Relaxed surfaces of Gd3SbO7 (Cmcm)

Miller indices refer to the conventional cell with roughly a = 7.5 Å, b = 10.6 Å, c = 7.6 Å. A slab's termination, or an adsorbate's site, needn't be the most stable one. Unless it was free, the lattice is the bulk crystal's, which may come from another functional.

A (011) slab with Sb2O2 beyond the crystal's formula (24 Gd, 58 O and 10 Sb atoms, net moment 2 μB), relaxed in r2SCAN:
92
Lattice="7.505 0 0 0 13.05 0 0 0 30.7816" pbc="T T F"
Sb 7.499 1.901 8.336
O 7.499 3.6 9.299
O 1.423 1.186 9.524
O 6.07 1.185 9.527
O 3.749 11.022 9.731
O 1.451 7.691 10.121
O 6.041 7.689 10.124
O 3.749 4.312 10.216
O 7.501 10.873 10.286
Sb 3.75 12.832 10.645
Gd 1.936 9.893 10.684
Gd 5.56 9.896 10.688
Gd 1.88 3.197 10.792
Gd 5.618 3.195 10.792
Gd 3.753 6.471 10.833
Sb 7.5 6.633 10.83
Gd 7.502 13.02 11.017
O 1.422 5.38 11.357
O 6.073 5.38 11.358
O 3.748 8.745 11.508
O 3.752 1.622 11.712
O 2.235 12.177 11.689
O 5.264 12.174 11.69
O 7.502 2.249 11.76
O 7.502 7.1 12.741
O 1.461 9.665 12.932
O 6.039 9.664 12.933
O 3.75 6.446 13.073
O 2.305 3.384 13.202
O 5.202 3.38 13.205
O 7.501 12.93 13.284
Sb 3.75 2.16 13.725
Gd 1.753 5.563 13.761
Gd 5.747 5.565 13.763
Gd 3.746 8.704 13.813
Gd 7.488 2.203 13.893
Sb 7.503 8.74 13.901
Gd 1.76 11.821 13.993
Gd 5.739 11.819 13.995
O 2.31 0.98 14.397
O 5.194 0.983 14.398
O 3.749 10.898 14.521
O 7.502 4.47 14.564
O 1.457 7.763 14.801
O 6.049 7.76 14.805
O 7.502 10.354 15.072
O 3.75 2.725 15.715
O 2.294 5.317 15.983
O 5.207 5.317 15.985
O 3.751 8.608 16.222
O 7.501 2.18 16.266
O 1.438 12.098 16.388
O 6.059 12.097 16.39
Gd 1.986 1.258 16.791
Gd 5.512 1.258 16.796
Sb 3.75 4.338 16.886
Gd 3.75 10.875 16.894
Gd 7.502 4.374 16.974
Gd 1.995 7.515 17.024
Gd 5.506 7.514 17.027
Sb 7.502 10.919 17.062
O 3.749 0.148 17.503
O 1.447 9.697 17.582
O 6.054 9.696 17.585
O 7.504 6.632 17.714
O 2.285 3.415 17.854
O 5.212 3.414 17.856
O 3.749 5.979 18.046
O 3.75 10.829 19.027
O 1.511 0.904 19.097
O 5.987 0.902 19.099
O 7.504 11.457 19.076
O 7.501 4.333 19.279
O 2.32 7.699 19.428
O 5.174 7.699 19.431
Gd 3.749 0.058 19.77
Sb 3.747 6.446 19.957
Gd 0.006 6.608 19.954
Gd 1.865 9.884 19.994
Gd 5.632 9.881 19.996
Sb 7.502 0.246 20.143
Gd 1.807 3.182 20.1
Gd 5.688 3.185 20.103
O 3.748 2.206 20.5
O 7.502 8.767 20.571
O 2.286 5.391 20.661
O 5.2 5.385 20.666
O 7.502 2.056 21.057
O 2.318 11.893 21.26
O 5.175 11.892 21.263
O 3.746 9.478 21.488
Sb 3.746 11.178 22.452

A (011) slab with Gd3SbO5 beyond the crystal's formula (24 Gd, 54 O and 8 Sb atoms), relaxed in r2SCAN:
86
Lattice="7.505 0 0 0 13.05 0 0 0 26.9017" pbc="T T F"
O 7.474 2.555 7.756
O 1.615 5.269 8.009
O 5.969 5.31 7.988
O 0.076 8.585 8.241
O 3.66 2.202 8.317
O 2.046 12.064 8.348
Sb 0.003 4.307 8.708
Sb 3.73 10.93 8.747
Gd 1.68 1.232 8.751
Gd 5.701 1.488 8.766
Gd 0.237 10.761 8.944
Gd 3.667 4.37 8.975
Gd 1.727 7.376 9.012
Gd 5.85 7.454 9.027
O 2.385 9.612 9.366
O 7.226 13.04 9.415
O 5.352 9.716 9.464
O 3.792 6.653 9.604
O 1.387 3.397 9.842
O 6.05 3.421 9.832
O 0.024 5.989 9.995
O 3.744 11.429 10.718
O 2.174 0.891 10.98
O 5.15 1.001 10.952
O 3.72 4.289 11.22
O 0.088 10.83 11.174
O 1.493 7.718 11.339
O 6.085 7.721 11.353
Gd 2.059 9.924 11.848
Gd 5.543 9.942 11.774
Sb 3.716 0.007 11.888
Gd 7.37 0.013 11.859
Sb 0.03 6.503 11.925
Gd 3.791 6.569 11.934
Gd 1.941 3.116 12
Gd 5.485 3.151 12.017
O 1.471 5.32 12.515
O 6.056 5.331 12.5
O 7.458 2.2 12.649
O 3.804 8.818 12.64
O 5.23 12.129 12.792
O 2.359 12.072 12.895
O 3.714 1.658 13.035
O 0.038 7.055 13.867
O 1.39 9.692 14.006
O 6.025 9.633 14.111
O 3.8 6.513 14.253
O 7.451 12.944 14.261
O 2.284 3.396 14.386
O 5.204 3.38 14.403
Gd 1.812 5.598 14.902
Gd 5.773 5.561 14.884
Gd 7.461 2.144 14.967
Sb 3.721 2.209 14.977
Sb 0.035 8.706 15.014
Gd 3.889 8.7 15.043
Gd 1.692 11.839 15.053
Gd 5.712 11.821 15.129
O 5.171 0.991 15.549
O 2.258 0.996 15.563
O 0.034 4.424 15.681
O 3.662 10.933 15.727
O 1.578 7.823 15.921
O 6.107 7.712 15.95
O 0.007 10.333 16.184
O 3.73 2.724 16.906
O 2.368 5.317 17.059
O 5.21 5.291 17.07
O 7.463 2.06 17.298
O 5.905 12.048 17.438
O 4.032 8.724 17.487
O 1.364 12.152 17.536
Gd 2.025 1.337 17.889
Gd 5.407 1.26 17.875
Gd 0.084 4.343 17.926
Gd 3.513 11.002 17.958
Gd 5.557 7.225 18.135
Sb 3.749 4.406 18.194
Gd 2.073 7.483 18.15
Sb 0.02 10.833 18.154
O 0.093 6.511 18.584
O 1.706 9.699 18.555
O 3.675 0.128 18.66
O 2.137 3.444 18.892
O 5.288 3.403 18.915
O 3.784 6.158 19.146

A (011) slab with Sb2 beyond the crystal's formula (24 Gd, 56 O and 10 Sb atoms, net moment 2 μB), relaxed in r2SCAN:
90
Lattice="7.505 0 0 0 13.05 0 0 0 30.7816" pbc="T T F"
Sb 7.492 1.974 8.262
O 1.388 1.379 9.491
O 6.102 1.363 9.496
O 3.749 10.821 9.674
O 1.458 7.626 10.121
O 6.04 7.626 10.118
O 3.748 4.281 10.233
O 7.502 10.873 10.211
Sb 3.749 12.722 10.398
Gd 1.94 9.857 10.651
Gd 5.559 9.857 10.65
Gd 3.749 6.466 10.83
Sb 7.5 6.589 10.843
Gd 7.5 12.999 10.945
Gd 2.016 3.094 10.975
Gd 5.482 3.096 10.976
O 1.4 5.294 11.328
O 6.091 5.299 11.332
O 3.75 8.689 11.508
O 2.231 12.143 11.581
O 5.266 12.144 11.579
O 7.5 2.344 11.742
O 3.747 1.715 11.856
O 7.502 7.073 12.739
O 1.467 9.642 12.903
O 6.032 9.644 12.902
O 3.747 6.42 13.063
O 7.501 12.958 13.194
O 2.285 3.395 13.324
O 5.21 3.395 13.322
Sb 3.748 2.152 13.812
Gd 1.747 5.569 13.781
Gd 5.749 5.569 13.779
Gd 3.749 8.704 13.789
Gd 7.502 2.216 13.923
Sb 7.501 8.746 13.876
Gd 1.775 11.846 13.908
Gd 5.721 11.847 13.909
O 2.29 0.977 14.445
O 5.205 0.978 14.444
O 3.749 10.906 14.491
O 7.5 4.483 14.593
O 1.44 7.764 14.795
O 6.052 7.766 14.791
O 7.5 10.396 14.99
O 3.748 2.691 15.792
O 2.299 5.322 15.99
O 5.193 5.323 15.987
O 3.747 8.605 16.189
O 7.501 2.181 16.29
O 1.453 12.11 16.337
O 6.043 12.11 16.337
Gd 1.969 1.24 16.873
Gd 5.528 1.241 16.874
Sb 3.748 4.342 16.905
Gd 3.749 10.872 16.859
Gd 7.501 4.383 16.992
Gd 1.996 7.519 17.002
Gd 5.499 7.519 17
Sb 7.5 10.936 16.97
O 1.458 9.692 17.46
O 6.037 9.693 17.458
O 3.748 0.13 17.588
O 7.5 6.668 17.718
O 2.28 3.444 17.88
O 5.22 3.446 17.878
O 3.75 6.015 18.043
O 7.5 11.373 18.925
O 3.748 10.744 19.039
O 1.514 0.944 19.202
O 5.984 0.945 19.201
O 7.502 4.399 19.274
O 2.338 7.788 19.45
O 5.153 7.794 19.453
Gd 3.748 0.089 19.837
Gd 1.729 9.992 19.806
Gd 5.769 9.994 19.807
Sb 3.748 6.499 19.938
Gd 7.501 6.622 19.952
Gd 1.807 3.23 20.131
Gd 5.692 3.231 20.131
Sb 7.501 0.366 20.384
O 7.501 8.807 20.548
O 3.749 2.214 20.57
O 2.287 5.462 20.663
O 5.21 5.462 20.661
O 7.501 2.267 21.108
O 2.349 11.725 21.286
O 5.14 11.709 21.291
Sb 3.74 11.114 22.519

A (011) slab with Gd3SbO3 beyond the crystal's formula (24 Gd, 52 O and 8 Sb atoms), relaxed in r2SCAN:
84
Lattice="7.505 0 0 0 13.05 0 0 0 26.9017" pbc="T T F"
O 7.503 2.228 7.806
O 7.502 8.433 8.012
O 2.205 12.091 8.159
O 5.3 12.089 8.16
O 3.751 2.205 8.275
Sb 7.503 4.086 8.546
Sb 3.75 10.887 8.529
Gd 1.802 1.124 8.721
Gd 5.7 1.123 8.721
Gd 7.501 10.889 8.981
Gd 1.688 7.658 9.08
Gd 5.812 7.657 9.081
Gd 3.751 4.192 9.174
O 3.75 6.521 9.275
O 7.504 0.049 9.65
O 1.896 9.713 9.598
O 5.604 9.711 9.6
O 1.529 3.569 9.686
O 5.973 3.568 9.687
O 7.503 6.124 9.898
O 3.751 11.416 10.63
O 2.294 1.024 10.96
O 5.208 1.023 10.959
O 3.751 4.274 11.321
O 7.502 10.891 11.31
O 1.518 7.685 11.395
O 5.981 7.683 11.397
Sb 3.751 0.001 11.843
Gd 1.997 9.986 11.821
Gd 5.503 9.986 11.822
Sb 7.503 6.494 11.876
Gd 3.747 6.621 11.937
Gd 7.504 13.046 11.919
Gd 1.978 3.112 12.062
Gd 5.523 3.111 12.061
O 1.436 5.296 12.5
O 6.069 5.292 12.501
O 3.75 8.801 12.587
O 7.503 2.241 12.714
O 2.297 12.137 12.807
O 5.202 12.136 12.808
O 3.751 1.656 13.063
O 7.503 7.056 13.839
O 1.45 9.627 14.094
O 6.049 9.626 14.095
O 3.751 6.471 14.188
O 7.502 12.961 14.315
O 2.316 3.42 14.4
O 5.189 3.417 14.402
Gd 1.771 5.602 14.841
Gd 5.731 5.6 14.84
Gd 7.5 2.091 14.964
Sb 3.75 2.219 15.025
Gd 3.752 8.717 14.983
Sb 7.503 8.712 15.059
Gd 1.75 11.777 15.08
Gd 5.75 11.776 15.081
O 2.229 1.03 15.505
O 5.27 1.028 15.506
O 7.504 4.438 15.581
O 3.75 10.871 15.592
O 1.455 7.69 15.942
O 6.047 7.689 15.942
O 7.503 10.347 16.272
O 3.751 2.588 17.003
O 2.22 5.145 17.215
O 5.282 5.144 17.216
O 3.751 8.663 17.252
O 5.649 12.05 17.304
O 1.851 12.051 17.302
O 7.502 2.192 17.627
Gd 7.503 4.521 17.728
Gd 2.06 1.056 17.821
Gd 5.44 1.055 17.822
Gd 3.748 10.874 17.921
Gd 1.947 7.59 18.181
Gd 5.555 7.588 18.18
Sb 3.751 4.627 18.356
Sb 7.503 10.876 18.373
O 7.504 6.507 18.626
O 1.547 9.674 18.742
O 5.957 9.671 18.742
O 3.749 0.28 18.89
O 3.751 6.485 19.096

A (011) slab (24 Gd, 56 O and 8 Sb atoms), relaxed in r2SCAN:
88
Lattice="7.505 0 0 0 13.05 0 0 0 26.9017" pbc="T T F"
O 0.003 2.496 7.749
O 1.567 5.268 7.995
O 5.934 5.261 8.003
O 5.246 12.024 8.225
O 2.313 12.054 8.213
O 3.759 2.219 8.325
O 7.498 8.625 8.3
Gd 1.783 1.274 8.726
Gd 5.736 1.281 8.733
Sb 0.002 4.246 8.704
Gd 7.439 10.844 8.871
Sb 3.756 10.97 8.895
Gd 3.742 4.344 8.964
Gd 1.689 7.384 8.991
Gd 5.813 7.375 9.001
O 2.367 9.639 9.329
O 5.171 9.654 9.346
O 0.005 0.064 9.528
O 3.749 6.649 9.596
O 1.44 3.378 9.823
O 6.091 3.365 9.835
O 7.504 5.965 9.984
O 3.753 11.39 10.813
O 2.283 0.925 10.972
O 5.231 0.91 10.981
O 7.49 10.801 11.098
O 3.758 4.279 11.22
O 1.445 7.722 11.311
O 6.044 7.713 11.324
Gd 0.011 0.021 11.848
Gd 1.991 9.91 11.801
Gd 5.498 9.909 11.827
Sb 3.75 0.015 11.936
Sb 7.504 6.488 11.902
Gd 3.748 6.551 11.923
Gd 1.979 3.131 11.992
Gd 5.531 3.124 11.995
O 1.473 5.333 12.493
O 6.048 5.317 12.501
O 3.74 8.813 12.605
O 0.006 2.192 12.654
O 2.285 12.105 12.856
O 5.177 12.09 12.888
O 3.751 1.662 13.06
O 7.503 7.05 13.841
O 1.424 9.672 14.014
O 6.037 9.657 14.046
O 3.759 6.52 14.248
O 7.492 12.95 14.297
O 2.295 3.396 14.401
O 5.226 3.38 14.408
Gd 1.779 5.588 14.907
Gd 5.731 5.582 14.909
Sb 3.751 2.224 15
Gd 7.501 2.161 14.979
Sb 7.503 8.697 14.966
Gd 3.764 8.692 15.054
Gd 1.745 11.854 15.074
Gd 5.743 11.852 15.101
O 2.292 1 15.578
O 5.198 0.991 15.59
O 0.006 4.434 15.681
O 3.737 10.961 15.803
O 1.478 7.802 15.921
O 6.036 7.788 15.93
O 0.001 10.373 16.088
O 3.752 2.747 16.918
O 2.338 5.348 17.066
O 5.192 5.335 17.079
O 7.501 2.064 17.306
O 3.758 8.648 17.373
O 1.419 12.109 17.556
O 6.119 12.124 17.573
Gd 2.06 1.337 17.901
Gd 5.442 1.328 17.911
Gd 7.494 4.369 17.937
Sb 0.004 10.792 18.007
Gd 3.687 10.918 18.03
Sb 3.755 4.467 18.197
Gd 1.983 7.431 18.169
Gd 5.535 7.438 18.175
O 3.746 0.087 18.602
O 0.006 6.493 18.576
O 1.494 9.738 18.677
O 6.066 9.709 18.689
O 5.32 3.444 18.907
O 2.181 3.451 18.899
O 3.756 6.217 19.152

A (011) slab with Sb4O2 beyond the crystal's formula (24 Gd, 58 O and 12 Sb atoms, net moment 2 μB), relaxed in r2SCAN:
94
Lattice="7.505 0 0 0 13.05 0 0 0 30.7816" pbc="T T F"
Sb 3.705 10.932 7.403
Sb 7.501 2.034 8.34
O 3.747 10.496 9.322
O 7.501 3.71 9.358
O 1.399 1.268 9.509
O 6.097 1.268 9.507
O 1.449 7.66 10.125
O 6.051 7.663 10.124
O 3.747 4.315 10.24
O 7.501 10.849 10.239
Sb 3.748 13.011 10.59
Gd 1.923 9.846 10.675
Gd 5.575 9.847 10.677
Gd 1.873 3.214 10.829
Gd 5.623 3.214 10.827
Gd 3.744 6.469 10.849
Sb 7.5 6.602 10.838
Gd 7.5 13.015 10.947
O 1.43 5.378 11.393
O 6.065 5.379 11.391
O 3.748 8.752 11.537
O 2.282 12.109 11.587
O 5.214 12.109 11.587
O 3.747 1.626 11.77
O 7.499 2.247 11.775
O 7.5 7.096 12.743
O 1.456 9.653 12.922
O 6.041 9.654 12.923
O 3.747 6.444 13.085
O 2.3 3.382 13.239
O 5.194 3.382 13.238
O 7.5 12.909 13.213
Sb 3.748 2.163 13.769
Gd 1.75 5.563 13.778
Gd 5.745 5.562 13.776
Gd 3.749 8.703 13.82
Gd 7.499 2.188 13.908
Sb 7.501 8.737 13.895
Gd 1.769 11.825 13.941
Gd 5.727 11.825 13.945
O 2.299 0.974 14.415
O 5.196 0.975 14.415
O 3.748 10.905 14.509
O 7.5 4.459 14.57
O 1.449 7.762 14.804
O 6.045 7.763 14.802
O 7.501 10.369 15.041
O 3.747 2.703 15.752
O 2.293 5.308 15.991
O 5.201 5.309 15.989
O 3.747 8.612 16.223
O 7.5 2.166 16.283
O 1.445 12.096 16.378
O 6.053 12.098 16.378
Gd 1.974 1.247 16.849
Gd 5.521 1.247 16.85
Sb 3.748 4.334 16.898
Gd 3.741 10.883 16.885
Gd 7.502 4.368 16.973
Gd 1.992 7.509 17.017
Gd 5.502 7.509 17.014
Sb 7.5 10.908 17.023
O 3.748 0.163 17.58
O 1.445 9.691 17.554
O 6.055 9.688 17.554
O 7.5 6.627 17.708
O 2.288 3.418 17.871
O 5.208 3.418 17.871
O 3.748 5.975 18.05
O 3.748 10.824 19.017
O 7.501 11.444 19.024
O 1.461 0.962 19.206
O 6.035 0.962 19.206
O 7.501 4.32 19.256
O 2.313 7.693 19.401
O 5.183 7.693 19.4
Gd 3.748 0.056 19.847
Gd 7.496 6.602 19.944
Sb 3.748 6.469 19.954
Gd 1.871 9.856 19.966
Gd 5.625 9.857 19.964
Gd 1.822 3.226 20.119
Gd 5.674 3.227 20.119
Sb 7.501 0.057 20.2
O 3.748 2.222 20.551
O 7.5 8.756 20.553
O 2.299 5.41 20.669
O 5.202 5.413 20.668
O 2.344 11.803 21.285
O 5.153 11.803 21.284
O 3.749 9.362 21.435
O 7.5 2.592 21.474
Sb 3.749 11.038 22.452
Sb 7.485 2.07 23.372

A (011) slab with Sb4O4 beyond the crystal's formula (18 Gd, 46 O and 10 Sb atoms), relaxed in r2SCAN:
74
Lattice="7.505 0 0 0 13.05 0 0 0 27.7013" pbc="T T F"
Sb 7.022 3.002 7.963
Sb 3.754 6.43 8.334
O 5.295 2.581 8.488
O 0.233 1.691 9.188
O 3.727 8.099 9.367
O 2.337 5.604 9.462
O 5.202 5.679 9.461
O 5.11 11.976 10.077
O 0.002 8.657 10.237
O 2.218 11.896 10.165
Gd 5.629 1.139 10.508
O 3.659 2.072 10.57
Gd 1.779 1.039 10.701
Sb 0 4.371 10.651
Gd 1.867 7.555 10.846
Gd 5.627 7.583 10.84
Gd 3.768 4.276 10.876
Gd 7.504 10.814 10.883
Sb 3.727 10.891 10.856
O 5.207 9.731 11.446
O 7.413 0.019 11.515
O 6.037 3.428 11.529
O 2.327 9.663 11.486
O 1.419 3.434 11.582
O 3.753 6.565 11.694
O 7.494 6.009 11.765
O 3.725 11.399 12.755
O 5.157 0.951 12.865
O 2.186 0.887 12.982
O 0.011 10.784 13.129
O 3.734 4.192 13.159
O 1.427 7.717 13.31
O 6.068 7.732 13.29
Gd 5.524 9.925 13.834
Gd 1.961 3.104 13.886
Gd 5.506 3.093 13.858
Gd 3.763 6.513 13.86
Sb 7.495 6.513 13.86
Gd 1.979 9.929 13.862
Sb 3.742 13.038 13.86
Gd 7.498 13.038 13.86
O 1.408 5.289 14.431
O 6.049 5.313 14.41
O 7.474 2.241 14.591
O 3.753 8.834 14.561
O 5.297 12.138 14.738
O 2.325 12.075 14.854
O 3.759 1.626 14.965
O 3.732 6.46 16.025
O 7.493 7.017 15.956
O 6.065 9.593 16.138
O 5.156 3.363 16.235
O 1.448 9.598 16.191
O 0.07 13.008 16.207
O 2.276 3.295 16.274
Gd 7.485 2.211 16.837
Gd 3.716 8.75 16.844
Sb 3.756 2.134 16.864
Gd 1.856 5.444 16.875
Gd 5.617 5.469 16.88
Gd 5.704 11.988 17.019
Sb 7.484 8.655 17.069
O 3.824 10.953 17.151
Gd 1.854 11.886 17.212
O 7.482 4.368 17.484
O 2.373 1.049 17.642
O 5.265 1.131 17.557
O 2.278 7.347 18.256
O 5.143 7.422 18.261
O 3.756 4.928 18.354
O 7.249 11.337 18.533
O 2.186 10.444 19.234
Sb 3.724 6.596 19.386
Sb 0.458 10.026 19.758
